Relaxed structures from a DFT study of these cases:
- a single Ta adatom on W(110)
- a 2-atom Ta cluster on W(110)
- a 3-atom Ta cluster on W(110)
- a 4-atom Ta cluster on W(110)
- a 5-atom Ta cluster on W(110)
- a 6-atom Ta cluster on W(110)

They can include metastable forms and reference structures, such as a clean host or a free molecule. Learned potentials proposed many of the starting structures, and made any amorphous part.

A slab (Ta5W96), relaxed in RPBE with the first 48 atoms held:
101
Lattice="11.0765 -7.8323 0 7.3843 10.443 0 0 0 25.4863" pbc="T T F"
W 7.384 -5.222 2.023
W 10.153 -5.222 2.023
W 3.692 -2.61 2.023
W 6.462 -2.61 2.023
W 9.231 -2.61 2.023
W 12 -2.61 2.023
W 0 0 2.023
W 2.769 0 2.023
W 5.538 0 2.023
W 8.307 0 2.023
W 11.076 0 2.023
W 13.846 0 2.023
W 1.846 2.61 2.023
W 4.615 2.61 2.023
W 7.384 2.61 2.023
W 10.153 2.61 2.023
W 12.923 2.61 2.023
W 15.692 2.61 2.023
W 3.693 5.222 2.023
W 6.462 5.222 2.023
W 9.231 5.222 2.023
W 12 5.222 2.023
W 5.538 7.832 2.023
W 8.307 7.832 2.023
W 9.231 -6.527 4.284
W 5.538 -3.916 4.284
W 8.307 -3.916 4.284
W 11.076 -3.916 4.284
W 1.846 -1.306 4.284
W 4.615 -1.306 4.284
W 7.384 -1.306 4.284
W 10.153 -1.306 4.284
W 12.923 -1.306 4.284
W 0.923 1.306 4.284
W 3.692 1.306 4.284
W 6.462 1.306 4.284
W 9.231 1.306 4.284
W 12 1.306 4.284
W 14.769 1.306 4.284
W 2.769 3.916 4.284
W 5.538 3.916 4.284
W 8.307 3.916 4.284
W 11.076 3.916 4.284
W 13.846 3.916 4.284
W 4.615 6.527 4.284
W 7.384 6.527 4.284
W 10.153 6.527 4.284
W 6.462 9.138 4.284
W 12.002 -2.597 6.54
W 0.002 0.003 6.539
W 1.844 2.608 6.539
W 4.627 2.618 6.54
W 10.154 2.611 6.548
W 15.68 2.604 6.54
W 3.709 5.246 6.51
W 5.521 7.808 6.51
W 8.305 7.819 6.54
W 10.164 -5.229 6.57
W 6.461 -2.611 6.579
W 9.238 -2.613 6.569
W 2.759 0.007 6.57
W 5.533 0.007 6.569
W 8.302 -0.007 6.556
W 11.066 0.005 6.552
W 13.827 0.013 6.555
W 7.392 2.602 6.552
W 12.915 2.619 6.552
W 6.48 5.209 6.555
W 9.241 5.217 6.552
W 12.005 5.229 6.556
W 14.774 5.215 6.569
W 11.068 7.835 6.57
W 2.825 3.995 8.641
W 6.406 9.059 8.641
W 12.899 -1.272 8.719
W 9.225 1.298 8.73
W 11.98 1.319 8.734
W 14.729 1.316 8.719
W 5.578 3.906 8.719
W 8.327 3.902 8.734
W 11.082 3.923 8.73
W 4.615 6.527 8.691
W 7.407 6.493 8.718
W 5.548 -3.902 8.76
W 8.321 -3.926 8.82
W 11.106 -3.894 8.844
W 4.601 -1.296 8.82
W 7.374 -1.32 8.761
W 10.133 -1.308 8.753
W 3.703 1.341 8.845
W 6.466 1.286 8.753
W 13.841 3.936 8.753
W 16.604 3.881 8.844
W 10.173 6.529 8.753
W 9.201 9.116 8.845
W 0.923 1.305 8.915
Ta 2.122 3.001 10.845
Ta 7.108 10.053 10.845
Ta 10.114 -5.194 10.935
Ta 2.809 -0.028 10.936
Ta 0.923 1.305 12.243

A slab (Ta5W96), relaxed in PBEsol with the first 48 atoms held:
101
Lattice="10.9275 -7.7269 0 7.285 10.3025 0 0 0 25.1433" pbc="T T F"
W 7.285 -5.151 1.995
W 10.017 -5.151 1.995
W 3.643 -2.575 1.995
W 6.375 -2.575 1.995
W 9.106 -2.575 1.995
W 11.838 -2.575 1.995
W 0 0 1.995
W 2.732 0 1.995
W 5.464 0 1.995
W 8.195 0 1.995
W 10.927 0 1.995
W 13.659 0 1.995
W 1.821 2.575 1.995
W 4.553 2.575 1.995
W 7.285 2.575 1.995
W 10.017 2.575 1.995
W 12.749 2.575 1.995
W 15.481 2.575 1.995
W 3.643 5.151 1.995
W 6.375 5.151 1.995
W 9.106 5.151 1.995
W 11.838 5.151 1.995
W 5.464 7.727 1.995
W 8.195 7.727 1.995
W 9.106 -6.439 4.227
W 5.464 -3.863 4.227
W 8.195 -3.863 4.227
W 10.927 -3.863 4.227
W 1.821 -1.288 4.227
W 4.553 -1.288 4.227
W 7.285 -1.288 4.227
W 10.017 -1.288 4.227
W 12.749 -1.288 4.227
W 0.911 1.288 4.227
W 3.643 1.288 4.227
W 6.375 1.288 4.227
W 9.106 1.288 4.227
W 11.838 1.288 4.227
W 14.57 1.288 4.227
W 2.732 3.863 4.227
W 5.464 3.863 4.227
W 8.195 3.863 4.227
W 10.927 3.863 4.227
W 13.659 3.863 4.227
W 4.553 6.439 4.227
W 7.285 6.44 4.227
W 10.017 6.44 4.227
W 6.375 9.015 4.227
W 11.838 -2.564 6.45
W 0.002 0.003 6.448
W 1.819 2.572 6.448
W 4.564 2.579 6.45
W 15.47 2.572 6.45
W 3.659 5.175 6.421
W 5.447 7.704 6.421
W 8.196 7.716 6.45
W 10.026 -5.157 6.479
W 6.374 -2.576 6.487
W 9.112 -2.578 6.477
W 2.723 0.006 6.479
W 5.46 0.005 6.477
W 8.19 -0.007 6.465
W 10.917 0.004 6.462
W 13.642 0.013 6.464
W 7.293 2.567 6.462
W 10.017 2.576 6.456
W 12.741 2.585 6.462
W 6.392 5.139 6.464
W 9.117 5.147 6.462
W 14.574 5.147 6.477
W 11.843 5.159 6.465
W 10.922 7.729 6.477
W 2.789 3.944 8.519
W 6.317 8.934 8.519
W 5.472 -3.852 8.643
W 7.277 -1.3 8.643
W 9.998 -1.289 8.636
W 12.726 -1.253 8.604
W 6.379 1.269 8.636
W 9.103 1.284 8.612
W 11.82 1.301 8.618
W 14.53 1.298 8.604
W 5.504 3.853 8.604
W 8.214 3.85 8.618
W 10.93 3.868 8.612
W 13.654 3.882 8.636
W 4.553 6.439 8.578
W 7.308 6.404 8.604
W 10.036 6.441 8.636
W 8.206 -3.871 8.699
W 10.957 -3.839 8.717
W 4.542 -1.28 8.699
W 3.656 1.323 8.717
W 16.378 3.828 8.717
W 9.077 8.99 8.717
W 0.911 1.288 8.786
Ta 2.094 2.962 10.683
Ta 7.012 9.917 10.682
Ta 9.978 -5.124 10.776
Ta 2.771 -0.028 10.776
Ta 0.911 1.288 12.048

A slab (Ta6W96, net moment 1.7 μB), relaxed in r2SCAN+rVV10 with the first 48 atoms held:
102
Lattice="10.9521 -7.7443 0 7.3014 10.3257 0 0 0 25.2" pbc="T T F"
W 7.301 -5.163 2
W 10.039 -5.163 2
W 3.651 -2.581 2
W 6.389 -2.581 2
W 9.127 -2.581 2
W 11.865 -2.581 2
W 0 0 2
W 2.738 0 2
W 5.476 0 2
W 8.214 0 2
W 10.952 0 2
W 13.69 0 2
W 1.825 2.581 2
W 4.563 2.581 2
W 7.301 2.581 2
W 10.039 2.581 2
W 12.778 2.581 2
W 15.516 2.581 2
W 3.651 5.163 2
W 6.389 5.163 2
W 9.127 5.163 2
W 11.865 5.163 2
W 5.476 7.744 2
W 8.214 7.744 2
W 9.127 -6.454 4.236
W 5.476 -3.872 4.236
W 8.214 -3.872 4.236
W 10.952 -3.872 4.236
W 1.825 -1.291 4.236
W 4.563 -1.291 4.236
W 7.301 -1.291 4.236
W 10.039 -1.291 4.236
W 12.778 -1.291 4.236
W 0.913 1.291 4.236
W 3.651 1.291 4.236
W 6.389 1.291 4.236
W 9.127 1.291 4.236
W 11.865 1.291 4.236
W 14.603 1.291 4.236
W 2.738 3.872 4.236
W 5.476 3.872 4.236
W 8.214 3.872 4.236
W 10.952 3.872 4.236
W 13.69 3.872 4.236
W 4.563 6.454 4.236
W 7.301 6.454 4.236
W 10.039 6.454 4.236
W 6.389 9.035 4.236
W 10.947 -7.742 6.48
W 10.033 -5.162 6.485
W 12.77 -5.165 6.49
W 6.382 -2.59 6.463
W 9.132 -2.582 6.475
W 11.872 -2.58 6.49
W 2.728 -0.018 6.473
W 5.466 -0.009 6.462
W 8.224 0.009 6.462
W 10.962 0.018 6.472
W 13.696 -0.003 6.48
W 16.426 0.004 6.479
W 4.558 2.582 6.475
W 7.308 2.59 6.463
W 10.045 2.597 6.477
W 12.784 2.574 6.487
W 15.518 2.578 6.479
W 11.86 5.15 6.475
W 3.657 5.162 6.485
W 6.4 5.176 6.468
W 9.132 5.176 6.475
W 14.592 5.15 6.468
W 10.947 7.729 6.477
W 8.208 7.751 6.487
W 9.14 -6.451 8.645
W 1.813 -1.278 8.637
W 15.502 -1.293 8.645
W 11.877 1.278 8.637
W 14.614 1.282 8.643
W 17.329 1.299 8.643
W 10.972 3.873 8.633
W 13.717 3.861 8.637
W 7.274 6.465 8.637
W 10.02 6.453 8.633
W 11.849 -6.433 8.655
W 8.201 -3.882 8.718
W 10.972 -3.869 8.713
W 13.67 -3.875 8.713
W 4.533 -1.321 8.705
W 7.309 -1.282 8.668
W 10.067 -1.279 8.704
W 12.794 -1.311 8.655
W 3.623 1.279 8.704
W 6.381 1.282 8.668
W 9.157 1.321 8.705
W 5.489 3.882 8.718
W 8.227 3.897 8.653
W 12.765 6.429 8.653
Ta 9.171 -2.634 10.75
Ta 4.519 2.634 10.75
Ta 6.4 -2.526 10.761
Ta 8.252 -0.088 10.839
Ta 5.438 0.089 10.839
Ta 7.29 2.527 10.76

A slab (Ta6W96), relaxed in r2SCAN+rVV10 with the first 48 atoms held:
102
Lattice="10.9521 -7.7443 0 7.3014 10.3257 0 0 0 25.2" pbc="T T F"
W 7.301 -5.163 2
W 10.039 -5.163 2
W 3.651 -2.581 2
W 6.389 -2.581 2
W 9.127 -2.581 2
W 11.865 -2.581 2
W 0 0 2
W 2.738 0 2
W 5.476 0 2
W 8.214 0 2
W 10.952 0 2
W 13.69 0 2
W 1.825 2.581 2
W 4.563 2.581 2
W 7.301 2.581 2
W 10.039 2.581 2
W 12.778 2.581 2
W 15.516 2.581 2
W 3.651 5.163 2
W 6.389 5.163 2
W 9.127 5.163 2
W 11.865 5.163 2
W 5.476 7.744 2
W 8.214 7.744 2
W 9.127 -6.454 4.236
W 5.476 -3.872 4.236
W 8.214 -3.872 4.236
W 10.952 -3.872 4.236
W 1.825 -1.291 4.236
W 4.563 -1.291 4.236
W 7.301 -1.291 4.236
W 10.039 -1.291 4.236
W 12.778 -1.291 4.236
W 0.913 1.291 4.236
W 3.651 1.291 4.236
W 6.389 1.291 4.236
W 9.127 1.291 4.236
W 11.865 1.291 4.236
W 14.603 1.291 4.236
W 2.738 3.872 4.236
W 5.476 3.872 4.236
W 8.214 3.872 4.236
W 10.952 3.872 4.236
W 13.69 3.872 4.236
W 4.563 6.454 4.236
W 7.301 6.454 4.236
W 10.039 6.454 4.236
W 6.389 9.035 4.236
W 11.842 -2.614 6.442
W 13.693 0.004 6.448
W 7.306 -5.158 6.483
W 10.047 -5.153 6.472
W 3.652 -2.58 6.482
W 6.386 -2.576 6.482
W 9.109 -2.577 6.491
W 14.588 -2.597 6.453
W 0.003 0.006 6.483
W 2.744 -0.001 6.482
W 5.479 0.004 6.481
W 8.21 0.003 6.492
W 10.943 -0.02 6.453
W 16.432 0.011 6.464
W 1.835 2.566 6.491
W 4.567 2.578 6.492
W 7.306 2.588 6.487
W 10.029 2.581 6.476
W 12.787 2.589 6.464
W 15.513 2.577 6.486
W 6.392 5.153 6.476
W 9.129 5.166 6.496
W 11.868 5.173 6.482
W 8.223 7.751 6.482
W 9.146 -6.426 8.643
W 10.944 -3.884 8.625
W 8.201 -3.844 8.647
W 12.724 -1.367 8.62
W 4.562 -1.292 8.646
W 0.944 1.287 8.647
W 6.397 1.303 8.637
W 11.836 1.309 8.614
W 4.59 6.433 8.614
W 7.289 -1.274 8.663
W 10.007 -1.291 8.687
W 3.671 1.284 8.663
W 9.129 1.293 8.685
W 2.749 3.842 8.687
W 5.478 3.875 8.685
W 8.225 3.888 8.664
W 10.965 3.912 8.7
W 13.7 3.889 8.715
W 7.334 6.479 8.7
W 10.042 6.458 8.668
W 12.768 6.456 8.654
W 9.132 9.027 8.654
W 6.402 9.05 8.715
W 14.561 1.231 8.778
Ta 14.156 -1.785 10.809
Ta 11.852 -0.156 10.809
Ta 12.624 2.581 10.771
Ta 15.541 2.618 10.772
Ta 5.527 7.6 10.771
Ta 14.165 0.672 11.938

A slab (Ta6W96), relaxed in RPBE with the first 48 atoms held:
102
Lattice="11.0765 -7.8323 0 7.3843 10.443 0 0 0 25.4863" pbc="T T F"
W 7.384 -5.222 2.023
W 10.153 -5.222 2.023
W 3.692 -2.61 2.023
W 6.462 -2.61 2.023
W 9.231 -2.61 2.023
W 12 -2.61 2.023
W 0 0 2.023
W 2.769 0 2.023
W 5.538 0 2.023
W 8.307 0 2.023
W 11.076 0 2.023
W 13.846 0 2.023
W 1.846 2.61 2.023
W 4.615 2.61 2.023
W 7.384 2.61 2.023
W 10.153 2.61 2.023
W 12.923 2.61 2.023
W 15.692 2.61 2.023
W 3.693 5.222 2.023
W 6.462 5.222 2.023
W 9.231 5.222 2.023
W 12 5.222 2.023
W 5.538 7.832 2.023
W 8.307 7.832 2.023
W 9.231 -6.527 4.284
W 5.538 -3.916 4.284
W 8.307 -3.916 4.284
W 11.076 -3.916 4.284
W 1.846 -1.306 4.284
W 4.615 -1.306 4.284
W 7.384 -1.306 4.284
W 10.153 -1.306 4.284
W 12.923 -1.306 4.284
W 0.923 1.306 4.284
W 3.692 1.306 4.284
W 6.462 1.306 4.284
W 9.231 1.306 4.284
W 12 1.306 4.284
W 14.769 1.306 4.284
W 2.769 3.916 4.284
W 5.538 3.916 4.284
W 8.307 3.916 4.284
W 11.076 3.916 4.284
W 13.846 3.916 4.284
W 4.615 6.527 4.284
W 7.384 6.527 4.284
W 10.153 6.527 4.284
W 6.462 9.138 4.284
W 6.454 -2.619 6.535
W 2.761 -0.02 6.546
W 5.528 -0.013 6.536
W 8.317 0.013 6.536
W 11.084 0.02 6.545
W 7.392 2.619 6.535
W 6.474 5.234 6.539
W 9.236 5.236 6.545
W 11.994 5.207 6.545
W 14.756 5.209 6.539
W 11.072 -7.828 6.553
W 10.146 -5.219 6.559
W 12.916 -5.223 6.565
W 9.233 -2.608 6.551
W 12.007 -2.609 6.565
W 13.85 -0.004 6.553
W 16.613 0.004 6.551
W 4.613 2.608 6.551
W 10.158 2.627 6.55
W 12.929 2.603 6.56
W 15.694 2.607 6.551
W 3.699 5.219 6.56
W 8.301 7.84 6.559
W 11.072 7.816 6.55
W 9.238 -6.525 8.734
W 11.981 -6.512 8.745
W 1.833 -1.295 8.729
W 12.941 -1.32 8.745
W 15.684 -1.307 8.734
W 12.012 1.295 8.729
W 14.781 1.298 8.733
W 17.526 1.313 8.734
W 8.319 3.942 8.747
W 11.096 3.916 8.72
W 13.871 3.903 8.727
W 7.359 6.541 8.727
W 10.133 6.527 8.72
W 12.911 6.501 8.747
W 8.292 -3.929 8.812
W 11.099 -3.916 8.804
W 13.823 -3.917 8.804
W 4.583 -1.334 8.809
W 7.392 -1.297 8.773
W 10.184 -1.294 8.801
W 3.662 1.294 8.801
W 6.453 1.297 8.773
W 9.263 1.334 8.809
W 5.553 3.928 8.812
Ta 9.277 -2.664 10.869
Ta 6.489 -2.58 10.878
Ta 7.357 2.579 10.879
Ta 4.569 2.664 10.869
Ta 8.338 -0.089 10.96
Ta 5.508 0.089 10.96

A slab (Ta6W96), relaxed in PBEsol with the first 48 atoms held:
102
Lattice="10.9275 -7.7269 0 7.285 10.3025 0 0 0 25.1433" pbc="T T F"
W 7.285 -5.151 1.995
W 10.017 -5.151 1.995
W 3.643 -2.575 1.995
W 6.375 -2.575 1.995
W 9.106 -2.575 1.995
W 11.838 -2.575 1.995
W 0 0 1.995
W 2.732 0 1.995
W 5.464 0 1.995
W 8.195 0 1.995
W 10.927 0 1.995
W 13.659 0 1.995
W 1.821 2.575 1.995
W 4.553 2.575 1.995
W 7.285 2.575 1.995
W 10.017 2.575 1.995
W 12.749 2.575 1.995
W 15.481 2.575 1.995
W 3.643 5.151 1.995
W 6.375 5.151 1.995
W 9.106 5.151 1.995
W 11.838 5.151 1.995
W 5.464 7.727 1.995
W 8.195 7.727 1.995
W 9.106 -6.439 4.227
W 5.464 -3.863 4.227
W 8.195 -3.863 4.227
W 10.927 -3.863 4.227
W 1.821 -1.288 4.227
W 4.553 -1.288 4.227
W 7.285 -1.288 4.227
W 10.017 -1.288 4.227
W 12.749 -1.288 4.227
W 0.911 1.288 4.227
W 3.643 1.288 4.227
W 6.375 1.288 4.227
W 9.106 1.288 4.227
W 11.838 1.288 4.227
W 14.57 1.288 4.227
W 2.732 3.863 4.227
W 5.464 3.863 4.227
W 8.195 3.863 4.227
W 10.927 3.863 4.227
W 13.659 3.863 4.227
W 4.553 6.439 4.227
W 7.285 6.44 4.227
W 10.017 6.44 4.227
W 6.375 9.015 4.227
W 6.367 -2.582 6.443
W 5.453 -0.012 6.445
W 8.206 0.012 6.445
W 7.292 2.582 6.444
W 14.56 5.141 6.449
W 6.385 5.162 6.449
W 10.924 -7.723 6.462
W 12.741 -5.152 6.475
W 10.012 -5.149 6.469
W 9.111 -2.575 6.459
W 11.846 -2.575 6.475
W 2.723 -0.017 6.455
W 10.936 0.017 6.455
W 13.663 -0.004 6.462
W 16.389 0.003 6.46
W 4.549 2.575 6.46
W 10.022 2.591 6.46
W 12.756 2.568 6.469
W 15.483 2.573 6.46
W 3.647 5.149 6.469
W 11.833 5.138 6.456
W 9.111 5.165 6.456
W 8.189 7.735 6.469
W 10.922 7.712 6.46
W 9.113 -6.439 8.618
W 11.818 -6.426 8.63
W 7.293 -1.278 8.642
W 12.769 -1.3 8.63
W 15.473 -1.287 8.618
W 6.367 1.278 8.642
W 11.855 1.279 8.615
W 14.582 1.284 8.617
W 17.29 1.292 8.617
W 8.207 3.889 8.627
W 10.949 3.864 8.605
W 13.685 3.85 8.613
W 9.995 6.439 8.605
W 12.737 6.413 8.626
W 7.26 6.453 8.613
W 9.09 9.023 8.615
W 8.18 -3.875 8.689
W 10.948 -3.864 8.687
W 13.639 -3.862 8.687
W 4.518 -1.317 8.685
W 10.049 -1.276 8.675
W 3.61 1.276 8.675
W 9.142 1.317 8.685
W 5.479 3.875 8.689
Ta 9.134 -2.611 10.714
Ta 6.392 -2.542 10.72
Ta 7.268 2.541 10.721
Ta 4.526 2.61 10.713
Ta 8.222 -0.079 10.799
Ta 5.437 0.078 10.799

A slab (Ta6W96), relaxed in RPBE with the first 48 atoms held:
102
Lattice="11.0765 -7.8323 0 7.3843 10.443 0 0 0 25.4863" pbc="T T F"
W 7.384 -5.222 2.023
W 10.153 -5.222 2.023
W 3.692 -2.61 2.023
W 6.462 -2.61 2.023
W 9.231 -2.61 2.023
W 12 -2.61 2.023
W 0 0 2.023
W 2.769 0 2.023
W 5.538 0 2.023
W 8.307 0 2.023
W 11.076 0 2.023
W 13.846 0 2.023
W 1.846 2.61 2.023
W 4.615 2.61 2.023
W 7.384 2.61 2.023
W 10.153 2.61 2.023
W 12.923 2.61 2.023
W 15.692 2.61 2.023
W 3.693 5.222 2.023
W 6.462 5.222 2.023
W 9.231 5.222 2.023
W 12 5.222 2.023
W 5.538 7.832 2.023
W 8.307 7.832 2.023
W 9.231 -6.527 4.284
W 5.538 -3.916 4.284
W 8.307 -3.916 4.284
W 11.076 -3.916 4.284
W 1.846 -1.306 4.284
W 4.615 -1.306 4.284
W 7.384 -1.306 4.284
W 10.153 -1.306 4.284
W 12.923 -1.306 4.284
W 0.923 1.306 4.284
W 3.692 1.306 4.284
W 6.462 1.306 4.284
W 9.231 1.306 4.284
W 12 1.306 4.284
W 14.769 1.306 4.284
W 2.769 3.916 4.284
W 5.538 3.916 4.284
W 8.307 3.916 4.284
W 11.076 3.916 4.284
W 13.846 3.916 4.284
W 4.615 6.527 4.284
W 7.384 6.527 4.284
W 10.153 6.527 4.284
W 6.462 9.138 4.284
W 10.161 -5.211 6.541
W 11.977 -2.643 6.516
W 14.751 -2.625 6.528
W 11.069 -0.022 6.528
W 13.847 0.003 6.527
W 16.616 0.013 6.538
W 12.934 2.616 6.538
W 11.079 -7.825 6.555
W 7.39 -5.217 6.555
W 3.692 -2.61 6.554
W 6.458 -2.606 6.554
W 9.213 -2.606 6.562
W 2.774 -0.001 6.554
W 5.541 0.004 6.553
W 8.303 0.003 6.564
W 1.856 2.596 6.562
W 4.62 2.608 6.564
W 7.389 2.618 6.559
W 10.144 2.61 6.551
W 15.688 2.606 6.561
W 6.463 5.212 6.551
W 9.233 5.225 6.568
W 12.004 5.231 6.556
W 8.314 7.839 6.556
W 9.249 -6.5 8.737
W 5.532 -3.912 8.745
W 8.295 -3.888 8.735
W 11.069 -3.927 8.712
W 12.867 -1.383 8.726
W 1.851 -1.31 8.745
W 4.615 -1.305 8.736
W 0.954 1.303 8.735
W 6.467 1.314 8.728
W 11.967 1.324 8.717
W 4.644 6.503 8.717
W 7.372 -1.29 8.752
W 10.12 -1.304 8.779
W 3.71 1.299 8.752
W 9.229 1.306 8.774
W 2.781 3.885 8.779
W 5.539 3.915 8.774
W 8.318 3.932 8.752
W 13.855 3.936 8.812
W 11.09 3.959 8.792
W 10.158 6.534 8.756
W 7.42 6.554 8.792
W 6.477 9.153 8.813
W 14.726 1.245 8.882
Ta 14.319 -1.79 10.944
Ta 12.001 -0.151 10.944
Ta 12.776 2.606 10.897
Ta 15.717 2.646 10.896
Ta 5.583 7.693 10.897
Ta 14.328 0.682 12.102

A slab (Ta6W96), relaxed in PBEsol with the first 48 atoms held:
102
Lattice="10.9275 -7.7269 0 7.285 10.3025 0 0 0 25.1433" pbc="T T F"
W 7.285 -5.151 1.995
W 10.017 -5.151 1.995
W 3.643 -2.575 1.995
W 6.375 -2.575 1.995
W 9.106 -2.575 1.995
W 11.838 -2.575 1.995
W 0 0 1.995
W 2.732 0 1.995
W 5.464 0 1.995
W 8.195 0 1.995
W 10.927 0 1.995
W 13.659 0 1.995
W 1.821 2.575 1.995
W 4.553 2.575 1.995
W 7.285 2.575 1.995
W 10.017 2.575 1.995
W 12.749 2.575 1.995
W 15.481 2.575 1.995
W 3.643 5.151 1.995
W 6.375 5.151 1.995
W 9.106 5.151 1.995
W 11.838 5.151 1.995
W 5.464 7.727 1.995
W 8.195 7.727 1.995
W 9.106 -6.439 4.227
W 5.464 -3.863 4.227
W 8.195 -3.863 4.227
W 10.927 -3.863 4.227
W 1.821 -1.288 4.227
W 4.553 -1.288 4.227
W 7.285 -1.288 4.227
W 10.017 -1.288 4.227
W 12.749 -1.288 4.227
W 0.911 1.288 4.227
W 3.643 1.288 4.227
W 6.375 1.288 4.227
W 9.106 1.288 4.227
W 11.838 1.288 4.227
W 14.57 1.288 4.227
W 2.732 3.863 4.227
W 5.464 3.863 4.227
W 8.195 3.863 4.227
W 10.927 3.863 4.227
W 13.659 3.863 4.227
W 4.553 6.439 4.227
W 7.285 6.44 4.227
W 10.017 6.44 4.227
W 6.375 9.015 4.227
W 11.816 -2.607 6.424
W 14.553 -2.59 6.436
W 10.919 -0.02 6.436
W 13.662 0.004 6.434
W 16.394 0.012 6.446
W 12.758 2.582 6.447
W 10.929 -7.721 6.465
W 7.29 -5.148 6.465
W 10.024 -5.142 6.452
W 3.643 -2.575 6.463
W 6.372 -2.571 6.463
W 9.089 -2.571 6.472
W 2.737 -0.001 6.463
W 5.466 0.004 6.46
W 8.191 0.003 6.473
W 1.831 2.561 6.472
W 4.558 2.572 6.473
W 7.29 2.582 6.468
W 10.005 2.577 6.459
W 15.476 2.57 6.469
W 6.379 5.141 6.459
W 9.109 5.155 6.477
W 11.841 5.161 6.464
W 8.204 7.733 6.464
W 9.124 -6.413 8.618
W 5.458 -3.858 8.628
W 10.921 -3.872 8.598
W 8.184 -3.834 8.619
W 12.693 -1.367 8.598
W 1.829 -1.291 8.628
W 4.555 -1.285 8.617
W 7.274 -1.273 8.636
W 0.942 1.286 8.619
W 3.66 1.282 8.636
W 6.379 1.294 8.611
W 11.802 1.308 8.588
W 8.204 3.876 8.637
W 4.584 6.412 8.587
W 10.023 6.447 8.64
W 9.984 -1.285 8.663
W 9.104 1.288 8.659
W 2.745 3.834 8.663
W 5.464 3.862 8.659
W 10.936 3.906 8.672
W 13.669 3.883 8.689
W 7.322 6.461 8.672
W 6.389 9.03 8.689
W 14.524 1.223 8.754
Ta 12.602 2.572 10.734
Ta 15.507 2.613 10.735
Ta 5.51 7.587 10.734
Ta 14.13 -1.759 10.783
Ta 11.845 -0.143 10.783
Ta 14.143 0.684 11.91
